Relaxed structures from a DFT study of an O vacancy in amorphous InGaZnO4 of low density (5.24 g/cm³)

They can include metastable forms and reference structures, such as a clean host or a free molecule. Learned potentials proposed many of the starting structures, and made any amorphous part.

A periodic cell (Ga24In24O95Zn24), relaxed in HSE06:
167
Lattice="13.3354 0 0 0 13.3354 0 0 0 13.3354" pbc="T T T"
Ga 11.055 1.237 0.135
O 4.607 3.435 0.135
O 6.487 9.129 0.329
In 12.888 9.745 0.299
O 9.312 1.841 0.372
Zn 7.289 7.397 0.612
O 4.334 11.191 0.552
O 6.619 0.584 0.657
Ga 8.878 3.598 0.711
Ga 5.572 4.935 0.657
In 1.003 6.687 0.718
Zn 5.051 12.879 0.67
O 10.93 9.989 0.889
Zn 13.251 3.391 0.954
Ga 2.026 1.046 1.134
O 1.736 2.847 1.119
O 7.055 3.794 1.14
Zn 5.62 2.232 1.31
O 8.743 12.453 1.544
O 11.537 0.191 1.627
O 3.739 0.644 1.629
O 0.088 8.26 1.652
In 5.459 9.914 1.837
In 10.637 11.664 1.973
O 12.024 2.828 2.267
O 9.409 4.203 2.378
O 5.111 5.341 2.379
O 7.738 6.696 2.378
O 13.104 10.825 2.428
O 0.866 0.372 2.458
O 3.862 8.677 2.45
O 1.808 5.892 2.602
In 7.356 0.051 2.742
Ga 12.532 1.163 2.831
Zn 7.441 4.827 2.887
In 3.74 6.628 3.05
O 5.817 11.882 2.983
Ga 11.002 4.116 3.229
O 2.713 11.505 3.236
Ga 0.939 11.995 3.231
O 5.796 1.46 3.286
O 12.288 5.489 3.336
Ga 13.275 9.13 3.267
O 6.79 9.261 3.381
In 4.154 13.099 3.583
Ga 3.06 9.739 3.745
Ga 0.722 5.057 3.821
Ga 7.581 7.68 3.899
O 10.379 11.32 3.981
O 1.493 8.98 4.239
O 0.991 3.328 4.382
O 12.033 8.568 4.441
O 6.804 3.98 4.539
O 12.203 1.086 4.593
O 8.141 0.17 4.748
Ga 5.509 2.692 4.733
In 6.459 10.639 4.846
O 11.006 3.598 4.946
Zn 12.111 6.685 4.904
O 9.051 8.183 4.921
Zn 10.445 9.563 4.883
O 2.942 0.585 4.993
O 4.348 9.947 5.006
O 0.414 11.985 5.003
O 3.519 6.961 5.078
In 2.858 2.698 5.199
O 6.606 6.74 5.245
Ga 9.49 12.308 5.242
Zn 12.691 2.811 5.451
O 0.64 5.92 5.505
Zn 1.76 7.587 5.648
Ga 12.507 13.1 5.784
O 8.283 11.084 5.862
O 5.58 12.287 5.887
Ga 7.209 5.08 5.954
O 9.001 5.431 5.994
Zn 1.883 12.793 6.108
Ga 6.915 0.178 6.257
O 6.046 1.813 6.339
In 5.018 7.731 6.298
Ga 9.426 7.145 6.409
O 10.856 12.66 6.455
Zn 10.53 4.35 6.607
O 11.238 6.822 6.66
O 6.295 9.462 6.7
O 1.883 2.916 7.05
Zn 0.833 4.639 7.034
O 10.454 9.623 7.011
In 4.434 10.701 6.966
O 0.344 0.37 7.072
O 0.919 8.299 7.248
O 12.461 3.571 7.314
In 8.255 9.782 7.478
O 2.577 11.661 7.516
O 7.007 4.333 7.63
O 3.686 8.802 7.601
In 12.168 8.418 7.669
Zn 11.155 11.298 7.798
O 7.748 0.024 7.902
O 8.48 7.755 7.872
O 5.3 6.496 7.981
Zn 1.397 10.15 8.02
Ga 1.041 1.668 8.133
O 9.96 3.663 8.337
In 5.889 2.437 8.359
O 12.793 10.374 8.388
O 1.714 5.355 8.668
Ga 11.681 3.1 9.02
Ga 8.33 4.186 8.958
Zn 3.973 5.457 8.981
In 6.98 6.925 9.049
O 4.837 11.056 9.007
In 1.569 7.389 9.1
O 5.205 0.562 9.24
In 8.943 1.135 9.182
O 4.462 3.633 9.223
O 2.357 1.02 9.275
O 7.991 10.733 9.307
In 3.46 12.667 9.257
O 10.887 1.456 9.547
O 12.826 7.548 9.498
O 0.098 2.314 9.585
O 7.593 2.605 9.583
In 4.243 8.894 9.613
In 6.504 12.291 9.608
O 2.019 9.357 9.748
O 10.751 11.805 9.657
Zn 3.178 2.566 10.001
Zn 0.746 4.309 9.992
O 8.211 5.644 10.051
O 12.172 4.439 10.245
O 3.458 6.913 10.204
O 6.209 8.419 10.221
Zn 12.451 10.761 10.286
Ga 9.19 11.51 10.489
Zn 11.61 0.062 10.654
O 13.303 12.459 10.774
O 8.22 13.153 10.751
Ga 12.347 7.764 11.235
O 3.071 12.011 11.231
O 1.956 3.367 11.309
Zn 0.525 1.91 11.542
O 5.993 11.339 11.503
O 11.769 9.509 11.623
Zn 9.151 6.258 11.677
Zn 1.879 9.23 11.692
In 7.12 9.511 11.747
O 3.861 9.118 11.797
O 11.097 6.671 11.897
Ga 1.361 12.296 11.939
Zn 4.215 7.076 12.124
O 8.817 10.773 12.089
Ga 4.312 10.889 12.094
In 11.602 4.656 12.193
O 0.559 7.91 12.301
O 10.559 13.23 12.318
O 8.559 7.954 12.406
O 12.265 2.438 12.711
O 9.583 4.554 12.661
Zn 9.973 9.279 12.719
O 1.415 0.593 12.773
O 1.15 10.697 12.795
O 5.871 6.341 12.906
In 8.47 13.286 12.938
In 2.692 4.089 13.123
O 0.015 5.019 13.316
O 2.882 6.122 13.266

A periodic cell (Ga24In24O95Zn24), relaxed in r2SCAN:
167
Lattice="13.3354 0 0 0 13.3354 0 0 0 13.3354" pbc="T T T"
O 13.172 5.094 0.059
O 6.172 8.912 0.111
Ga 11.046 1.265 0.247
In 12.918 9.633 0.206
O 9.264 1.794 0.416
O 4.564 3.264 0.54
Zn 7.341 7.334 0.527
O 4.376 11.256 0.487
O 6.669 0.45 0.572
Ga 8.928 3.592 0.618
Ga 5.535 4.85 0.625
In 1.061 6.62 0.596
O 3.078 6.925 0.587
O 10.973 9.944 0.834
Zn 4.945 12.992 0.783
Zn 0.009 3.469 0.997
O 7.131 3.845 1.097
Ga 1.925 0.897 1.225
Zn 5.989 2.177 1.225
O 1.701 2.699 1.341
O 8.828 12.3 1.494
O 0.11 8.187 1.62
O 11.527 0.216 1.711
In 5.538 10.018 1.734
O 3.625 0.566 1.815
In 10.787 11.616 1.997
In 3.293 3.715 2.2
O 12.038 2.82 2.29
O 9.495 4.229 2.277
O 4.823 5.271 2.301
O 7.707 6.692 2.306
O 3.923 8.903 2.398
O 13.042 10.817 2.448
O 0.797 0.305 2.607
O 1.863 5.4 2.56
In 3.57 6.854 2.72
In 7.439 13.248 2.671
Zn 7.686 4.83 2.843
O 5.795 11.874 2.945
Ga 12.531 1.195 2.955
O 5.998 1.397 3.151
Ga 11.034 4.1 3.221
Ga 13.229 9.085 3.208
O 6.875 9.321 3.229
O 12.266 5.504 3.288
O 2.658 11.561 3.389
Ga 0.857 11.949 3.368
Ga 3.042 9.788 3.73
Ga 0.622 4.892 3.841
Ga 7.556 7.713 3.806
In 4.125 13.123 3.783
O 10.427 11.356 4.018
O 3.931 3.068 4.103
O 1.474 8.96 4.131
O 0.739 3.141 4.377
O 6.865 4.049 4.407
O 12.005 8.561 4.431
Ga 5.686 2.675 4.474
O 8.111 0.154 4.712
O 12.061 0.994 4.7
Zn 12.09 6.673 4.844
O 3.426 7.016 4.822
O 9.014 8.251 4.826
In 6.413 10.603 4.779
Zn 10.427 9.593 4.852
O 10.966 3.635 4.969
O 4.346 9.867 4.997
O 6.516 6.831 5.12
O 0.336 11.935 5.134
O 2.89 0.642 5.211
Ga 9.427 12.289 5.248
O 0.589 5.874 5.447
Zn 1.708 7.546 5.531
Zn 12.53 2.69 5.585
In 2.505 2.692 5.652
O 8.908 5.523 5.701
O 5.425 12.332 5.688
Ga 7.115 5.187 5.835
O 8.228 11.022 5.781
Ga 12.371 12.995 5.894
Ga 6.788 0.183 6.112
In 4.873 7.77 6.136
O 5.969 1.858 6.161
Zn 1.762 12.871 6.239
Ga 9.357 7.187 6.291
Zn 10.442 4.584 6.488
O 11.154 6.743 6.578
O 10.693 12.628 6.554
O 6.229 9.49 6.684
Zn 0.892 4.519 6.922
In 4.361 10.7 6.934
O 10.386 9.575 6.977
O 0.854 8.306 7.101
O 0.136 0.167 7.302
O 12.643 3.391 7.399
In 8.189 9.744 7.435
O 6.971 4.425 7.51
O 3.582 8.805 7.522
O 2.532 11.66 7.532
In 12.117 8.373 7.572
O 7.611 13.18 7.728
O 5.177 6.461 7.778
O 8.402 7.693 7.777
Zn 11.071 11.237 7.833
Zn 1.34 10.151 7.959
In 5.75 2.486 8.209
O 9.998 4 8.241
O 12.726 10.323 8.311
O 1.649 5.297 8.51
Ga 8.298 4.226 8.841
Zn 3.845 5.451 8.844
Ga 11.56 3.097 8.893
In 6.842 6.849 8.892
In 1.54 7.389 8.921
In 8.724 1.054 8.952
O 4.246 3.596 8.997
O 4.827 11.032 8.97
Ga 0.506 0.396 9.071
O 5.234 0.556 9.102
O 2.25 0.966 9.12
O 10.629 1.504 9.16
In 3.496 12.693 9.229
O 8.071 10.669 9.306
O 7.513 2.631 9.368
O 12.793 7.468 9.38
In 6.506 12.226 9.531
In 4.177 8.818 9.563
O 1.952 9.383 9.681
O 10.859 11.899 9.707
Zn 2.894 2.631 9.839
Zn 0.731 4.426 9.945
O 8.075 5.629 10.002
O 3.301 6.918 9.967
O 12.903 1.516 10.143
O 6.191 8.397 10.09
O 12.196 4.238 10.198
Zn 12.522 10.761 10.227
O 0.452 12.258 10.296
Ga 9.26 11.517 10.451
Zn 11.372 0.396 10.605
O 8.244 13.139 10.639
O 1.72 3.33 11.115
Ga 12.31 7.741 11.109
O 3.214 12.163 11.264
O 6.077 11.304 11.438
Zn 9.104 6.253 11.545
O 11.744 9.502 11.507
Zn 1.874 9.16 11.6
In 7.146 9.469 11.606
O 11.042 6.624 11.709
O 3.851 9.188 11.73
Zn 0.509 2.026 11.809
Ga 1.458 12.281 11.867
Ga 4.382 10.943 12.039
In 11.579 4.619 12.143
O 8.827 10.825 12.08
O 0.504 7.883 12.219
O 10.616 13.3 12.307
O 8.566 7.983 12.363
O 9.529 4.533 12.525
Zn 9.994 9.31 12.661
O 1.107 10.674 12.65
O 1.261 0.472 12.873
O 12.195 2.531 12.858
O 5.929 6.257 12.93
Zn 4.517 7.648 12.85
In 8.511 13.156 12.891

A periodic cell (Ga24In24O95Zn24), relaxed in HSE06:
167
Lattice="13.3354 0 0 0 13.3354 0 0 0 13.3354" pbc="T T T"
O 13.173 5.094 0.065
O 6.176 8.917 0.138
Ga 11.045 1.276 0.248
In 12.912 9.646 0.205
O 9.269 1.823 0.408
Zn 7.339 7.33 0.542
O 4.419 11.253 0.48
O 6.661 0.47 0.554
O 4.567 3.273 0.554
Ga 8.933 3.617 0.613
Ga 5.527 4.857 0.633
In 1.046 6.628 0.585
O 3.047 6.948 0.613
O 10.975 9.977 0.816
Zn 4.942 13.003 0.785
Zn 0.018 3.465 1.002
O 7.139 3.875 1.087
Ga 1.927 0.896 1.233
Zn 6.013 2.201 1.22
O 1.713 2.696 1.354
O 8.803 12.337 1.472
O 0.084 8.186 1.593
O 11.504 0.214 1.711
O 3.617 0.543 1.832
In 5.535 10.019 1.751
In 10.743 11.627 1.976
In 3.295 3.72 2.207
O 12.041 2.809 2.291
O 9.506 4.241 2.268
O 4.799 5.285 2.295
O 7.709 6.708 2.329
O 3.941 8.895 2.422
O 13.049 10.806 2.441
O 0.777 0.292 2.588
O 1.869 5.393 2.58
In 3.555 6.854 2.735
In 7.425 13.255 2.672
Zn 7.703 4.838 2.847
Ga 12.518 1.181 2.953
O 5.788 11.888 2.95
O 6.037 1.429 3.128
Ga 11.038 4.09 3.216
Ga 13.23 9.078 3.186
O 6.866 9.338 3.248
O 12.268 5.486 3.304
O 2.647 11.541 3.378
Ga 0.852 11.941 3.355
Ga 3.04 9.776 3.739
Ga 7.548 7.728 3.823
In 4.103 13.088 3.784
Ga 0.627 4.892 3.855
O 10.383 11.337 3.98
O 3.939 3.061 4.094
O 1.474 8.933 4.101
O 0.731 3.148 4.394
O 6.857 4.063 4.404
O 12.005 8.551 4.397
Ga 5.696 2.675 4.466
O 8.117 0.152 4.7
O 12.065 0.988 4.699
Zn 12.095 6.674 4.848
O 3.44 7.046 4.831
O 9.003 8.261 4.841
Zn 10.438 9.581 4.837
In 6.401 10.612 4.79
O 10.932 3.619 4.957
O 4.331 9.899 5.008
O 6.512 6.835 5.128
O 0.343 11.944 5.12
O 2.895 0.626 5.202
Ga 9.43 12.284 5.232
O 0.593 5.878 5.451
Zn 1.705 7.548 5.531
In 2.515 2.679 5.642
Zn 12.51 2.699 5.576
O 8.891 5.55 5.733
O 5.438 12.331 5.695
Ga 7.104 5.189 5.839
O 8.209 11.053 5.789
Ga 12.387 12.999 5.894
Ga 6.801 0.185 6.105
O 5.962 1.849 6.149
In 4.887 7.761 6.154
Zn 1.772 12.854 6.244
Ga 9.363 7.208 6.307
Zn 10.398 4.563 6.473
O 10.713 12.597 6.522
O 11.155 6.766 6.579
O 6.234 9.487 6.669
Zn 0.902 4.501 6.926
In 4.365 10.686 6.946
O 10.395 9.57 6.968
O 0.861 8.311 7.112
O 0.144 0.14 7.312
O 12.62 3.393 7.397
In 8.193 9.761 7.411
O 6.964 4.367 7.478
O 3.621 8.791 7.538
O 2.544 11.648 7.54
In 12.126 8.371 7.582
O 7.607 13.242 7.736
O 5.234 6.454 7.785
O 8.411 7.729 7.789
Zn 11.064 11.232 7.836
Zn 1.333 10.156 7.99
In 5.753 2.468 8.196
O 9.965 4.011 8.238
O 12.715 10.31 8.323
O 1.64 5.298 8.514
Ga 8.26 4.234 8.831
Zn 3.881 5.44 8.837
Ga 11.522 3.121 8.879
In 6.863 6.906 8.912
In 1.55 7.38 8.914
In 8.699 1.081 8.992
O 4.257 3.577 8.982
O 4.832 11.038 8.963
Ga 0.518 0.368 9.081
O 5.235 0.548 9.112
O 2.259 0.94 9.133
O 10.598 1.535 9.182
O 8.079 10.731 9.24
In 3.507 12.682 9.235
O 7.487 2.647 9.388
O 12.809 7.472 9.378
In 6.505 12.225 9.523
In 4.178 8.811 9.576
O 1.969 9.358 9.683
O 10.848 11.896 9.714
Zn 2.917 2.608 9.842
Zn 0.731 4.406 9.939
O 3.315 6.913 9.939
O 8.067 5.645 9.983
O 6.196 8.428 10.105
O 12.904 1.459 10.158
O 12.197 4.203 10.207
Zn 12.507 10.765 10.233
O 0.481 12.225 10.296
Ga 9.24 11.522 10.443
Zn 11.347 0.397 10.6
O 8.234 13.145 10.658
O 1.723 3.306 11.099
Ga 12.326 7.736 11.106
O 3.225 12.146 11.265
O 6.084 11.284 11.416
Zn 9.119 6.248 11.533
O 11.76 9.487 11.518
Zn 1.878 9.161 11.605
In 7.139 9.458 11.647
O 11.061 6.608 11.68
O 3.857 9.185 11.735
Zn 0.512 2.002 11.799
Ga 1.473 12.27 11.87
O 8.823 10.777 12.039
Ga 4.399 10.936 12.038
In 11.595 4.616 12.141
O 0.515 7.872 12.209
O 10.587 13.323 12.312
O 8.564 7.963 12.377
O 9.555 4.538 12.523
Zn 9.998 9.301 12.651
O 1.103 10.669 12.656
O 1.289 0.458 12.876
O 12.207 2.527 12.867
O 5.912 6.266 12.946
Zn 4.5 7.648 12.876
In 8.499 13.225 12.89
